Relaxed structures from a DFT study of these cases:
- the reaction Hf(acac)2* + F* + Sn(acac)2(g) → Hf(acac)3* + SnF(acac)(g) at a top Hf atom (originally bonded to 5 F and 1 O) on amorphous HfO2 with 6.7 F per nm²
- a top Hf atom (originally bonded to 5 F and 1 O) carrying 3 acac (the surface has 3 F fewer) on amorphous HfO2 with 6.7 F per nm²
- the reaction Hf* + 4 F* + 3 Sn(acac)2(g) → Hf vacancy + HfF(acac)3(g) + 3 SnF(acac)(g) at a top Hf atom (originally bonded to 5 F and 1 O) on amorphous HfO2 with 6.7 F per nm²
- a top Hf atom (originally bonded to 5 F and 1 O) carrying 2 acac (the surface has 2 F fewer) on amorphous HfO2 with 6.7 F per nm²
- the reaction Hf(acac)2* + F* + Hacac(g) → Hf(acac)3* + HF(g) at a top Hf atom (originally bonded to 5 F and 1 O) on amorphous HfO2 with 6.7 F per nm²
- the reaction Hf(acac)3* + F* → Hf vacancy + HfF(acac)3(g) at a top Hf atom (originally bonded to 5 F and 1 O) on amorphous HfO2 with 6.7 F per nm²
- the reaction Hf* + 4 F* → Hf vacancy + HfF4(g) at a top Hf atom (originally bonded to 5 F and 1 O) on amorphous HfO2 with 6.7 F per nm²
- the reaction Hf* + 4 F* + 3 Hacac(g) → Hf vacancy + HfF(acac)3(g) + 3 HF(g) at a top Hf atom (originally bonded to 5 F and 1 O) on amorphous HfO2 with 6.7 F per nm²

They can include metastable forms and reference structures, such as a clean host or a free molecule. Learned potentials proposed many of the starting structures, and made any amorphous part.

A slab (C15F5H27Hf28O61), relaxed in r2SCAN+rVV10 with the first 49 atoms held:
136
Lattice="11.0452 0 0 -0.3012 10.8186 0 0 0 32.5" pbc="T T F"
H 3.936 6.808 6
O 4.147 7.473 6.655
H 0.503 1.544 7.021
H 2.618 3.776 7.005
O 1.034 0.885 7.479
O 1.971 3.436 7.627
H 6.892 8.544 7.691
O 1.544 9.102 7.869
O 9.528 8.735 8.066
Hf 3.057 7.979 8.209
H 4.377 10.627 8.22
O 2.018 6.307 8.3
O 4.565 9.685 8.312
O 6.901 8.257 8.61
Hf -0.088 9.996 8.559
O 10.165 4.413 8.75
Hf 2.333 1.742 8.914
O 4.261 1.958 8.916
Hf 1.026 4.792 8.981
H 6.879 6.044 8.958
O 9.872 0.572 9.287
O 6.962 5.309 9.578
O 7.571 2.533 9.751
Hf 8.725 8.243 9.782
O 1.72 0.124 9.932
Hf 5.617 9.168 10.042
O 1.548 3.061 10.13
Hf 8.717 4.309 10.109
O 3.958 7.954 10.117
Hf 5.618 2.347 10.356
O 9.403 6.454 10.389
O 10.53 9.066 10.431
O 5.564 0.263 10.567
Hf 8.797 1.012 10.78
O 7.66 9.826 10.836
O 0.983 5.385 10.872
O 5.046 4.194 10.951
O 6.887 7.56 10.973
O 9.74 2.813 11.216
Hf 6.206 5.764 11.69
O 1.466 8.172 11.661
Hf 0.733 10.249 11.7
Hf -0.152 6.857 11.828
Hf 0.517 3.438 11.92
O 7.726 4.499 11.956
O 4.279 2.079 12.061
O 6.846 1.814 12.203
Hf 3.387 7.977 12.179
O 5.192 9.052 12.168
O 9.957 0.18 12.263
O 0.995 1.503 12.348
O 4.173 6.148 12.357
O 10.278 5.048 12.597
O 2.786 10.195 12.592
Hf 5.157 0.31 12.664
Hf 7.367 8.701 12.743
Hf 4.016 3.96 12.782
O 9.42 8.113 12.78
O 2.031 4.166 13.191
O 6.83 6.859 13.447
O 6.659 10.443 13.531
Hf 7.365 3.172 13.635
O 5.754 4.356 13.615
O 0.43 9.899 13.716
O 0.41 6.852 13.917
Hf 10.733 1.068 13.979
O -0.067 3.148 14.198
O 8.809 1.782 14.334
O 2.979 8.103 14.261
O 3.739 2.801 14.534
O 4.433 0.159 14.592
Hf 10.246 5.125 14.572
Hf 10.123 8.624 14.712
Hf 2.231 10.121 14.748
O 8.275 4.75 14.8
O 7.935 8.73 14.822
O 1.515 1.2 15.024
O 6.428 1.833 15.111
Hf 1.861 3.301 15.087
Hf 7.874 0.175 15.194
Hf 7.495 6.693 15.362
Hf 1.856 6.854 15.366
O 9.598 10.526 15.364
O 3.295 5.34 15.516
O 9.526 6.835 15.587
O 0.792 5.001 15.84
F 5.428 6.988 15.84
Hf 4.602 1.688 15.937
O 0.954 8.632 15.864
F 5.238 3.697 16.45
F 2.963 10.793 16.65
F 2.748 2.707 16.848
Hf 4.562 5.491 16.976
F 6.869 10.8 17.003
O 6.893 5.444 17.064
O 7.676 7.906 17.244
O 2.754 6.888 17.441
H 7.74 3.107 17.883
O 4.995 1.68 18.036
C 7.614 5.208 18.127
H 0.738 8.61 18.07
H 0.286 6.935 18.28
C 8.198 7.562 18.326
O 3.858 4.392 18.597
O 5.17 6.741 18.648
C 2.351 7.362 18.581
C 7.519 3.827 18.675
C 8.352 6.205 18.728
C 0.916 7.729 18.695
H 1.235 4.413 18.775
H 9.544 9.129 18.785
H 6.486 3.622 18.972
H 3.729 10.196 19.007
C 4.359 1.447 19.104
C 8.647 8.68 19.221
H 7.886 9.462 19.205
C 3.113 3.626 19.296
H 8.183 3.677 19.524
H 8.898 5.978 19.634
C 4.578 7.27 19.629
H 5.299 10.642 19.643
C 4.539 0.075 19.677
C 3.453 2.336 19.709
C 1.783 4.19 19.698
C 3.2 7.533 19.662
H 0.636 7.928 19.728
H 1.913 5.131 20.234
H 8.866 8.359 20.239
H 1.2 3.494 20.297
H 2.826 1.908 20.482
H 6.133 8.41 20.506
H 2.78 7.953 20.565
H 3.844 10.789 20.687
C 5.433 7.628 20.807
H 6.031 6.76 21.089
H 4.851 7.979 21.656

A slab (C15F5H27Hf28O61), relaxed in r2SCAN+rVV10 with the first 49 atoms held:
136
Lattice="11.0452 0 0 -0.3012 10.8186 0 0 0 32.5" pbc="T T F"
H 3.936 6.808 6
O 4.147 7.473 6.655
H 0.503 1.544 7.021
H 2.618 3.776 7.005
O 1.034 0.885 7.479
O 1.971 3.436 7.627
H 6.892 8.544 7.691
O 1.544 9.102 7.869
O 9.528 8.735 8.066
Hf 3.057 7.979 8.209
H 4.377 10.627 8.22
O 2.018 6.307 8.3
O 4.565 9.685 8.312
O 6.901 8.257 8.61
Hf -0.088 9.996 8.559
O 10.165 4.413 8.75
Hf 2.333 1.742 8.914
O 4.261 1.958 8.916
Hf 1.026 4.792 8.981
H 6.879 6.044 8.958
O 9.872 0.572 9.287
O 6.962 5.309 9.578
O 7.571 2.533 9.751
Hf 8.725 8.243 9.782
O 1.72 0.124 9.932
Hf 5.617 9.168 10.042
O 1.548 3.061 10.13
Hf 8.717 4.309 10.109
O 3.958 7.954 10.117
Hf 5.618 2.347 10.356
O 9.403 6.454 10.389
O 10.53 9.066 10.431
O 5.564 0.263 10.567
Hf 8.797 1.012 10.78
O 7.66 9.826 10.836
O 0.983 5.385 10.872
O 5.046 4.194 10.951
O 6.887 7.56 10.973
O 9.74 2.813 11.216
Hf 6.206 5.764 11.69
O 1.466 8.172 11.661
Hf 0.733 10.249 11.7
Hf -0.152 6.857 11.828
Hf 0.517 3.438 11.92
O 7.726 4.499 11.956
O 4.279 2.079 12.061
O 6.846 1.814 12.203
Hf 3.387 7.977 12.179
O 5.192 9.052 12.168
O 9.937 0.176 12.259
O 0.985 1.492 12.332
O 4.183 6.15 12.356
O 10.289 5.063 12.592
O 2.8 10.197 12.579
Hf 5.136 0.303 12.662
Hf 7.386 8.714 12.736
Hf 4.026 3.971 12.776
O 9.415 8.112 12.802
O 2.048 4.13 13.177
O 6.851 6.848 13.387
O 6.666 10.437 13.54
Hf 7.371 3.165 13.616
O 5.772 4.379 13.614
O 0.421 9.914 13.7
Hf 10.717 1.066 13.965
O 0.41 6.87 13.987
O -0.077 3.144 14.144
O 8.801 1.793 14.336
O 2.913 8.123 14.286
O 4.436 0.224 14.589
O 3.786 2.873 14.567
Hf 10.308 5.138 14.563
O 8.31 4.742 14.741
Hf 10.152 8.631 14.748
Hf 2.236 10.099 14.743
O 7.913 8.667 14.892
O 1.49 1.209 15.015
Hf 1.859 3.252 15.07
Hf 7.846 0.192 15.2
O 6.454 1.862 15.16
Hf 7.539 6.614 15.226
O 9.559 10.528 15.342
O 3.329 5.486 15.586
O 9.516 6.824 15.634
Hf 1.813 6.885 15.593
O 0.843 4.92 15.78
F 5.611 7.093 15.845
O 0.928 8.771 15.857
Hf 4.605 1.74 15.958
F 5.37 3.862 16.476
F 3.305 0.05 16.641
F 2.777 2.679 16.833
H 8.796 3.719 16.998
Hf 4.631 5.642 16.984
F 6.8 10.663 16.98
O 7.043 5.702 17.17
O 3.326 7.458 17.236
H 9.705 5.146 17.523
O 0.796 6.746 17.575
C 8.952 4.41 17.833
O 5.091 1.844 18.05
H 5.116 9.057 17.977
C 7.665 5.093 18.137
C 3.132 8.283 18.229
O 3.594 4.56 18.374
C 0.812 7.557 18.538
H 9.328 3.865 18.697
H 9.811 8.05 18.725
C 4.272 9.142 18.659
H 3.932 10.177 18.663
C 1.911 8.373 18.866
O 5.247 6.443 18.999
C 4.928 1.976 19.287
C 3.31 3.939 19.446
C 7.161 5.118 19.425
C 10.601 7.634 19.357
H 6.349 0.405 19.569
H 1.296 4.522 19.608
H 10.285 6.627 19.637
H 4.592 8.872 19.667
H 1.808 9.091 19.669
C 6.043 5.895 19.807
C 3.981 2.816 19.926
C 5.826 1.146 20.169
C 2.189 4.544 20.239
H 7.732 4.631 20.204
H 10.71 8.252 20.246
H 2.406 5.598 20.43
H 6.56 1.808 20.639
H 5.264 0.666 20.972
H 3.77 2.558 20.958
H 1.993 4.019 21.172
C 5.796 6.107 21.276
H 4.892 6.696 21.42
H 6.645 6.617 21.737
H 5.686 5.142 21.775

A slab (C15F5H27Hf28O61), relaxed in r2SCAN+rVV10 with the first 49 atoms held:
136
Lattice="11.0452 0 0 -0.3012 10.8186 0 0 0 32.5" pbc="T T F"
H 3.936 6.808 6
O 4.147 7.473 6.655
H 0.503 1.544 7.021
H 2.618 3.776 7.005
O 1.034 0.885 7.479
O 1.971 3.436 7.627
H 6.892 8.544 7.691
O 1.544 9.102 7.869
O 9.528 8.735 8.066
Hf 3.057 7.979 8.209
H 4.377 10.627 8.22
O 2.018 6.307 8.3
O 4.565 9.685 8.312
O 6.901 8.257 8.61
Hf -0.088 9.996 8.559
O 10.165 4.413 8.75
Hf 2.333 1.742 8.914
O 4.261 1.958 8.916
Hf 1.026 4.792 8.981
H 6.879 6.044 8.958
O 9.872 0.572 9.287
O 6.962 5.309 9.578
O 7.571 2.533 9.751
Hf 8.725 8.243 9.782
O 1.72 0.124 9.932
Hf 5.617 9.168 10.042
O 1.548 3.061 10.13
Hf 8.717 4.309 10.109
O 3.958 7.954 10.117
Hf 5.618 2.347 10.356
O 9.403 6.454 10.389
O 10.53 9.066 10.431
O 5.564 0.263 10.567
Hf 8.797 1.012 10.78
O 7.66 9.826 10.836
O 0.983 5.385 10.872
O 5.046 4.194 10.951
O 6.887 7.56 10.973
O 9.74 2.813 11.216
Hf 6.206 5.764 11.69
O 1.466 8.172 11.661
Hf 0.733 10.249 11.7
Hf -0.152 6.857 11.828
Hf 0.517 3.438 11.92
O 7.726 4.499 11.956
O 4.279 2.079 12.061
O 6.846 1.814 12.203
Hf 3.387 7.977 12.179
O 5.192 9.052 12.168
O 9.968 0.175 12.256
O 1.003 1.5 12.355
O 4.183 6.144 12.369
O 10.267 5.044 12.581
O 2.796 10.203 12.584
Hf 5.153 0.303 12.659
Hf 7.379 8.697 12.733
Hf 4.033 3.946 12.824
O 9.427 8.125 12.772
O 2.046 4.135 13.184
O 6.866 6.843 13.429
O 6.682 10.454 13.5
Hf 7.396 3.172 13.617
O 5.769 4.329 13.65
O 0.443 9.913 13.727
O 0.395 6.855 13.89
Hf 10.739 1.068 13.977
O -0.077 3.152 14.171
O 8.823 1.768 14.316
O 2.969 8.123 14.252
O 4.476 0.117 14.599
Hf 10.231 5.129 14.554
O 3.727 2.772 14.667
Hf 10.132 8.625 14.714
Hf 2.253 10.099 14.748
O 8.27 4.744 14.823
O 7.933 8.733 14.808
O 1.489 1.227 15.074
O 6.491 1.858 15.118
Hf 1.839 3.29 15.088
Hf 7.879 0.147 15.168
Hf 1.842 6.826 15.331
O 3.327 5.368 15.385
Hf 7.491 6.691 15.354
O 9.599 10.524 15.378
O 9.525 6.837 15.571
F 5.422 6.99 15.701
O 0.775 5.009 15.792
O 0.943 8.603 15.865
Hf 4.736 1.615 15.982
F 5.109 3.679 16.623
F 2.897 10.774 16.618
Hf 4.507 5.573 16.918
F 6.637 10.718 16.869
O 2.442 3.12 17.149
O 6.794 5.491 17.056
O 7.738 7.925 17.229
O 2.624 6.695 17.375
H 0.025 2.1 17.642
H 1.217 0.816 17.652
H 7.847 3.179 17.808
F 4.911 1.49 17.932
H 0.2 7.604 17.917
C 7.489 5.225 18.138
C 0.867 1.691 18.209
C 1.973 2.695 18.258
O 5.039 7.263 18.262
C 8.172 7.569 18.344
C 2.195 7.248 18.489
C 7.443 3.813 18.605
H 6.413 3.473 18.735
H 0.471 6.052 18.69
C 0.738 7.112 18.731
O 4.051 4.746 18.78
C 8.197 6.212 18.784
H 9.663 8.999 18.808
H 5.557 9.807 18.88
C 4.432 8.038 19.041
H 0.526 1.402 19.201
C 8.708 8.665 19.221
H 8.033 9.518 19.161
C 3.044 7.919 19.323
C 2.476 3.122 19.493
H 8.014 3.667 19.52
C 3.503 4.047 19.689
H 8.711 5.966 19.704
H 0.442 7.538 19.687
C 5.217 9.137 19.678
H 2.627 8.47 20.154
H 6.099 8.724 20.168
H 8.855 8.356 20.255
H 2.07 2.65 20.376
H 4.625 9.712 20.386
H 5.078 3.925 21.095
C 4.041 4.271 21.072
H 4.054 5.342 21.284
H 3.474 3.744 21.836
